Trigonal Mg2In2S2Se3 from first principles

Mg2In2S2Se3 was derived from Mg2Ga2S2Se3 (P-3m1; itself a constructed crystal) by replacing Ga by In.

How was it computed?
HSE06+D3: hybrid DFT (VASP), gave the structure
r2SCAN+D3(BJ): meta-GGA DFT (our DFT code), relaxed for itself
PET-OMat-S+D3(BJ): machine-learned potential, relaxed for itself

Computing times, on virtual CPUs of a shared AMD EPYC server
Method | k-points | One run
HSE06+D3 (VASP) | 4×4×1 | not given
r2SCAN+D3(BJ) (our DFT code) | 8×8×2 | 46 s on 1 CPU
r2SCAN+D3(BJ)-ATM (our DFT code) | 8×8×2 | 59 s on 2 CPUs
MGGAC (VASP) | 8×8×2 | not given
DD-RSH-CAM (our DFT code) | 5×5×1 | 68 s on 1 CPU
PET-OMat-S+D3(BJ) | n/a | under 1 s on 1 CPU
One run is the wall time to compute the 9-atom cell from scratch, at fixed geometry with those k-points, plus any analysis of its bands, orbitals and charges, which differs between methods. One run of DD-RSH-CAM (our DFT code) leaves out the run for its permittivity. Semilocal runs correct the energies, forces and stresses of HSE06+D3 (VASP) for a coarse k-mesh, and a single run's time leaves them out.

The formation energy's elemental references include the S8 molecule. HSE06+D3 (VASP): In tests on layered crystals, this functional mostly had a layer's own lattice within 1%, but put the layers 2 to 3% too far apart. The HSE06+D3 k-mesh is coarse, which can put its gap about 0.05 eV off.

Where are the atoms?
The crystal is trigonal (P-3m1). Its primitive cell in POSCAR format:
Mg2In2S2Se3
1.0
3.9531 0 0
-1.9765 3.4235 0
0 0 16.2196
Mg S In Se
2 2 2 3
Direct
0.3333 0.6667 0.097
0.6667 0.3333 0.903
0.3333 0.6667 0.8275
0.6667 0.3333 0.1725
0.3333 0.6667 0.6812
0.6667 0.3333 0.3188
0 0 0
0.3333 0.6667 0.3967
0.6667 0.3333 0.6033

What does the calculation predict?
Property | HSE06+D3 | r2SCAN+D3(BJ) | PET-OMat-S+D3(BJ)
Band gap (eV) | 1.64 | 1.22 | n/a
Formation energy (eV/atom) | n/a | −1.133 | −0.941
Volume per atom (Å³) | 24.39 | 24.23 | 24.17
Bulk modulus (GPa) | n/a | n/a | 35
Harmonic-mean electron mass (m_e) | n/a | 0.170 | n/a

In HSE06+D3 the gap is direct; the valence edge is mainly Se p. rVV10 in the program VASP disagrees on the band gap, giving 0.36 eV. Local-orbital LDA in the program SIESTA disagrees on the band gap, giving 0.60 eV.

What is known of its stability?
At 0 K, HSE06+D3 finds no imaginary vibration at the zone centre.